Relaxed structures: Fddd TiGe2(111) on Pm-3m YMg(100)

5 cells of TiGe2(111) on 8 of YMg(100), with [2-1-1] along [010]; the film is strained by −0.6% and −4.1% in the plane and +1.7% along its normal. The learned potential PET-MAD placed the film on the substrate, for up to three pairs of terminations. DFT then relaxed up to 6 Å on each side of the interface, with the rest of the substrate held and the rest of the film rigid, and the same atoms of each slab alone.

The interface (60 Ge, 32 Mg, 30 Ti and 32 Y atoms), relaxed in r2SCAN+rVV10:
154
Lattice="-7.6049 0 0 -3.8025 -15.2098 0 0 0 40.32" pbc="T T F"
Mg -9.507 -13.309 7.152
Mg -5.704 -13.309 7.152
Mg -9.507 -9.507 7.152
Mg -5.704 -9.507 7.152
Mg -5.704 -5.704 7.152
Mg -1.902 -5.704 7.152
Mg -5.704 -1.902 7.152
Mg -1.902 -1.902 7.152
Y -7.607 -11.408 9.095
Y -3.805 -11.408 9.095
Y -7.607 -7.605 9.095
Y -3.805 -7.605 9.095
Y -7.607 -3.803 9.095
Y -3.805 -3.803 9.095
Y -3.805 0 9.095
Y -0.002 0 9.095
Mg -9.505 -13.309 11.006
Mg -5.702 -13.309 11.006
Mg -9.505 -9.507 11.006
Mg -5.702 -9.507 11.006
Mg -5.702 -5.704 11.006
Mg -1.9 -5.704 11.006
Mg -5.702 -1.902 11.006
Mg -1.9 -1.902 11.006
Y -7.605 -11.407 12.879
Y -3.803 -11.407 12.879
Y -7.605 -7.605 12.879
Y -3.803 -7.605 12.879
Y -7.605 -3.803 12.879
Y -3.803 -3.803 12.879
Y -3.803 0 12.879
Y 0 0 12.879
Mg -9.506 -13.309 14.78
Mg -5.704 -13.309 14.78
Mg -9.506 -9.506 14.78
Mg -5.704 -9.506 14.78
Mg -5.704 -5.704 14.78
Mg -1.901 -5.704 14.78
Mg -5.704 -1.901 14.78
Mg -1.901 -1.901 14.78
Y -7.6 -15.203 16.642
Y -3.808 -11.418 16.632
Y -7.611 -7.598 16.649
Y -11.398 -15.194 16.679
Y -7.588 -11.395 16.693
Y -3.803 -7.625 16.706
Y -7.618 -3.802 16.705
Y -3.837 -3.78 16.658
Mg -9.435 -13.275 18.485
Mg -5.692 -9.512 18.511
Mg -2.02 -5.691 18.54
Mg -5.721 -1.861 18.548
Mg -1.933 -1.831 18.521
Mg -5.706 -13.316 18.554
Mg -9.511 -9.549 18.573
Mg -5.688 -5.731 18.637
Y -3.693 -11.509 20.386
Y -7.774 -7.598 20.377
Y -7.66 -15.106 20.494
Y -3.895 -3.732 20.538
Y -11.359 -15.164 20.587
Y -7.687 -3.697 20.574
Y -7.412 -11.365 20.737
Y -3.994 -7.905 20.89
Ge -2.004 -5.574 21.24
Ge -5.671 -1.805 21.438
Ge -5.886 -5.957 21.606
Ge -5.507 -13.257 21.681
Ge -9.333 -9.614 21.744
Ge -9.404 -12.998 22.224
Ge -1.994 -1.03 22.41
Ge -5.478 -9.96 22.556
Ge -1.947 -7.316 22.967
Ge -5.773 -3.94 23.001
Ti -3.594 -5.341 23.346
Ti -7.189 -14.042 23.388
Ti -3.255 -11.054 23.387
Ti -7.123 -8.189 23.401
Ge -2.015 -3.345 23.375
Ti -7.389 -2.016 23.435
Ge -5.728 -0.038 23.355
Ti -8.015 -5.247 23.911
Ti -4.264 -14.265 24.004
Ti -4.204 -2.041 23.975
Ti -7.998 -11.177 24.173
Ge -5.61 -12.073 24.284
Ti -4.176 -8.171 24.355
Ge -5.727 -6.148 24.604
Ge -9.452 -9.178 24.681
Ge -10.199 -12.483 25.347
Ge -2.633 -0.233 25.365
Ge -6.406 -9.294 25.521
Ge -2.623 -6.139 25.558
Ge -6.451 -3.089 25.561
Ge -3.988 -3.969 25.82
Ge -7.872 -13.254 25.866
Ge -4.094 -10.282 25.882
Ge -7.924 -7.154 25.882
Ge -7.829 -0.928 25.872
Ge -4.925 -13.247 26.747
Ge -1.123 -4.077 26.721
Ge -4.927 -1.036 26.719
Ge -8.726 -10.236 26.87
Ge -4.933 -7.167 26.855
Ti -6.425 -11.239 27.217
Ti -2.619 -8.183 27.218
Ti -6.386 -5.106 27.217
Ti -2.597 -2.048 27.25
Ti -10.223 -14.234 27.257
Ti -7.255 -14.317 28.156
Ti -3.453 -11.275 28.156
Ti -7.255 -8.233 28.156
Ti -3.453 -5.191 28.156
Ti -7.255 -2.149 28.156
Ge -8.736 -12.249 28.469
Ge -4.934 -9.207 28.469
Ge -8.736 -6.165 28.469
Ge -4.934 -3.123 28.469
Ge -1.131 -0.081 28.469
Ge -5.748 -12.324 29.477
Ge -9.551 -9.282 29.477
Ge -5.748 -6.24 29.477
Ge -1.946 -3.198 29.477
Ge -5.748 -0.156 29.477
Ge -3.405 -13.247 29.867
Ge -7.208 -10.205 29.867
Ge -3.405 -7.163 29.867
Ge -7.208 -4.121 29.867
Ge -3.405 -1.079 29.867
Ge -8.007 -13.363 30.675
Ge -4.204 -10.321 30.675
Ge -8.007 -7.279 30.675
Ge -4.204 -4.237 30.675
Ge -0.402 -1.195 30.675
Ti -5.674 -14.321 31.196
Ti -9.477 -11.279 31.196
Ti -5.674 -8.237 31.196
Ti -1.872 -5.195 31.196
Ti -5.674 -2.153 31.196
Ti -10.259 -14.419 32.036
Ti -6.457 -11.377 32.036
Ti -2.654 -8.335 32.036
Ti -6.457 -5.293 32.036
Ti -2.654 -2.251 32.036
Ge -4.173 -12.479 32.518
Ge -7.976 -9.438 32.518
Ge -4.173 -6.396 32.518
Ge -7.976 -3.354 32.518
Ge -4.173 -0.312 32.518
Ge -8.155 -13.017 33.161
Ge -4.353 -9.975 33.161
Ge -8.155 -6.933 33.161
Ge -4.353 -3.891 33.161
Ge -0.55 -0.849 33.161

The strained slab of Fddd TiGe2(111) alone (60 Ge and 30 Ti atoms), relaxed in r2SCAN+rVV10:
90
Lattice="-7.6049 0 0 -3.8025 -15.2098 0 0 0 24" pbc="T T F"
Ge -5.657 -12.43 6.481
Ge -9.46 -9.388 6.481
Ge -5.657 -6.346 6.481
Ge -1.855 -3.304 6.481
Ge -5.657 -0.262 6.481
Ge -9.603 -12.986 7.107
Ge -5.801 -9.944 7.107
Ge -1.998 -6.902 7.107
Ge -5.801 -3.86 7.107
Ge -1.998 -0.818 7.107
Ti -7.308 -14.097 7.643
Ti -3.506 -11.055 7.643
Ti -7.308 -8.013 7.643
Ti -3.506 -4.971 7.643
Ti -7.308 -1.929 7.643
Ti -4.253 -14.217 8.476
Ti -8.056 -11.175 8.476
Ti -4.253 -8.133 8.476
Ti -8.056 -5.091 8.476
Ti -4.253 -2.049 8.476
Ge -9.534 -15.166 8.96
Ge -5.731 -12.124 8.96
Ge -9.534 -9.083 8.96
Ge -5.731 -6.041 8.96
Ge -1.929 -2.999 8.96
Ge -10.308 -12.239 9.785
Ge -6.506 -9.197 9.785
Ge -2.703 -6.155 9.785
Ge -6.506 -3.113 9.785
Ge -2.703 -0.071 9.785
Ge -7.995 -13.182 10.19
Ge -4.192 -10.14 10.19
Ge -7.995 -7.098 10.191
Ge -4.192 -4.056 10.19
Ge -0.39 -1.014 10.19
Ge -4.995 -13.24 11.175
Ge -8.797 -10.198 11.175
Ge -4.995 -7.156 11.175
Ge -1.192 -4.114 11.175
Ge -4.995 -1.072 11.175
Ti -10.28 -14.213 11.511
Ti -6.478 -11.171 11.511
Ti -2.675 -8.129 11.511
Ti -6.478 -5.087 11.511
Ti -2.675 -2.045 11.511
Ti -7.334 -14.281 12.482
Ti -3.531 -11.239 12.482
Ti -7.334 -8.197 12.482
Ti -3.531 -5.155 12.482
Ti -7.334 -2.114 12.482
Ge -8.815 -12.213 12.795
Ge -5.012 -9.171 12.795
Ge -8.815 -6.129 12.795
Ge -5.012 -3.087 12.795
Ge -1.21 -0.045 12.795
Ge -5.827 -12.288 13.802
Ge -9.63 -9.246 13.802
Ge -5.827 -6.204 13.802
Ge -2.025 -3.162 13.802
Ge -5.827 -0.12 13.802
Ge -3.484 -13.211 14.193
Ge -7.286 -10.169 14.193
Ge -3.484 -7.128 14.193
Ge -7.286 -4.085 14.193
Ge -3.484 -1.044 14.193
Ge -8.085 -13.327 15.001
Ge -4.283 -10.285 15.001
Ge -8.085 -7.243 15.001
Ge -4.283 -4.201 15.001
Ge -0.48 -1.159 15.001
Ti -5.753 -14.285 15.521
Ti -9.556 -11.243 15.521
Ti -5.753 -8.201 15.521
Ti -1.951 -5.159 15.521
Ti -5.753 -2.117 15.521
Ti -10.338 -14.383 16.362
Ti -6.535 -11.341 16.362
Ti -2.733 -8.299 16.362
Ti -6.535 -5.257 16.362
Ti -2.733 -2.215 16.362
Ge -4.252 -12.444 16.844
Ge -8.055 -9.402 16.844
Ge -4.252 -6.36 16.844
Ge -8.055 -3.318 16.844
Ge -4.252 -0.276 16.844
Ge -8.234 -12.981 17.486
Ge -4.432 -9.939 17.486
Ge -8.234 -6.897 17.486
Ge -4.432 -3.855 17.486
Ge -0.629 -0.813 17.486

The interface (60 Ge, 32 Mg, 30 Ti and 32 Y atoms), relaxed in r2SCAN+rVV10:
154
Lattice="-7.6049 0 0 -3.8025 -15.2098 0 0 0 40.32" pbc="T T F"
Y -7.608 -15.208 7.371
Y -3.805 -15.208 7.371
Y -7.608 -11.405 7.371
Y -3.805 -11.405 7.371
Y -7.608 -7.603 7.371
Y -3.805 -7.603 7.371
Y -7.608 -3.8 7.371
Y -3.805 -3.8 7.371
Mg -9.507 -13.306 9.198
Mg -5.704 -13.306 9.198
Mg -9.507 -9.503 9.198
Mg -5.704 -9.503 9.198
Mg -5.704 -5.701 9.198
Mg -1.902 -5.701 9.198
Mg -5.704 -1.898 9.198
Mg -1.902 -1.898 9.198
Y -7.609 -15.207 11.095
Y -3.806 -15.207 11.095
Y -7.609 -11.405 11.095
Y -3.807 -11.405 11.095
Y -7.609 -7.602 11.095
Y -3.807 -7.602 11.095
Y -7.609 -3.8 11.095
Y -3.806 -3.8 11.095
Mg -9.506 -13.309 12.987
Mg -5.704 -13.309 12.987
Mg -9.506 -9.506 12.987
Mg -5.704 -9.506 12.987
Mg -5.704 -5.704 12.987
Mg -1.901 -5.704 12.987
Mg -5.704 -1.901 12.987
Mg -1.901 -1.901 12.987
Y -7.605 -11.407 14.888
Y -3.803 -11.407 14.888
Y -7.605 -7.605 14.888
Y -3.803 -7.605 14.888
Y -7.605 -3.803 14.888
Y -3.803 -3.803 14.888
Y -3.803 0 14.888
Y 0 0 14.888
Mg -2.102 -1.92 16.712
Mg -9.412 -13.297 16.827
Mg -5.612 -9.587 16.813
Mg -5.505 -5.619 16.808
Mg -5.509 -1.948 16.777
Mg -5.796 -13.241 16.883
Mg -9.579 -9.48 16.896
Mg -2.138 -5.752 16.883
Y -7.583 -3.789 18.247
Y -7.565 -7.604 18.385
Y -0.095 -0.152 18.387
Y -3.623 -11.48 18.7
Y -3.908 -0.002 18.813
Y -4.216 -7.416 19.107
Y -7.472 -11.341 19.197
Y -3.428 -3.646 19.314
Mg -9.504 -9.131 20.267
Mg -5.419 -13.394 20.403
Mg -6.267 -5.334 20.532
Mg -1.596 -6.155 20.643
Mg -6.097 -1.951 20.587
Mg -9.904 -13.808 20.677
Ge -8.351 -3.512 20.848
Ge -7.016 -8.221 21.168
Mg -1.827 -1.159 21.17
Mg -4.974 -10.056 21.368
Ge -10.098 -11.357 21.506
Ge -7.52 -14.472 21.673
Ge -3.891 -5.297 21.677
Ge -3.536 -7.788 21.971
Ge -7.669 -10.897 22.144
Ge -4.201 -2.248 22.442
Ge -4.175 -14.373 22.588
Ge -7.871 -5.287 22.839
Ti -5.732 -6.614 23.081
Ti -2.053 -3.516 23.097
Ti -5.836 -12.463 23.177
Ti -5.716 -0.273 23.196
Ti -9.594 -9.418 23.269
Ge -0.507 -1.396 23.866
Ti -10.436 -12.521 24
Ti -6.66 -9.482 24.029
Ti -2.726 -6.377 24.033
Ti -2.817 -0.345 24.007
Ge -8.075 -13.398 24.11
Ti -6.584 -3.37 24.112
Ge -4.296 -10.41 24.186
Ge -4.329 -4.395 24.216
Ge -8.084 -7.439 24.321
Ge -5.035 -13.675 25.273
Ge -8.835 -10.658 25.298
Ge -5.014 -7.601 25.25
Ge -5.038 -1.454 25.318
Ge -1.223 -4.446 25.364
Ge -10.29 -14.542 25.685
Ge -6.491 -11.539 25.663
Ge -2.719 -8.493 25.683
Ge -6.486 -5.445 25.689
Ge -2.687 -2.365 25.666
Ge -7.37 -14.554 26.57
Ge -3.566 -11.529 26.574
Ge -7.341 -8.488 26.619
Ge -3.558 -5.454 26.609
Ge -7.356 -2.381 26.553
Ti -5.04 -9.504 27.022
Ti -8.834 -6.461 27.009
Ti -5.034 -3.412 27.029
Ti -1.248 -0.374 27.018
Ti -8.854 -12.542 27.054
Ti -5.875 -12.61 27.957
Ti -9.677 -9.568 27.957
Ti -5.875 -6.527 27.957
Ti -2.072 -3.485 27.957
Ti -5.875 -0.443 27.957
Ge -3.553 -13.584 28.269
Ge -7.356 -10.542 28.269
Ge -3.553 -7.5 28.269
Ge -7.356 -4.458 28.269
Ge -3.553 -1.416 28.269
Ge -8.17 -13.659 29.277
Ge -4.368 -10.617 29.277
Ge -8.17 -7.575 29.277
Ge -4.368 -4.533 29.277
Ge -0.565 -1.491 29.277
Ge -5.827 -14.582 29.668
Ge -9.63 -11.54 29.668
Ge -5.827 -8.498 29.668
Ge -2.025 -5.457 29.668
Ge -5.827 -2.414 29.668
Ge -10.428 -14.698 30.475
Ge -6.626 -11.656 30.475
Ge -2.824 -8.614 30.475
Ge -6.626 -5.572 30.475
Ge -2.824 -2.53 30.475
Ti -4.294 -12.614 30.996
Ti -8.096 -9.572 30.996
Ti -4.294 -6.53 30.996
Ti -8.096 -3.488 30.996
Ti -4.294 -0.446 30.996
Ti -8.878 -12.712 31.837
Ti -5.076 -9.67 31.837
Ti -8.878 -6.628 31.837
Ti -5.076 -3.586 31.837
Ti -1.274 -0.544 31.837
Ge -6.595 -13.815 32.319
Ge -2.793 -10.773 32.319
Ge -6.595 -7.731 32.319
Ge -2.793 -4.689 32.319
Ge -6.595 -1.647 32.319
Ge -10.577 -14.352 32.961
Ge -6.775 -11.31 32.961
Ge -2.973 -8.268 32.961
Ge -6.775 -5.226 32.961
Ge -2.973 -2.184 32.961
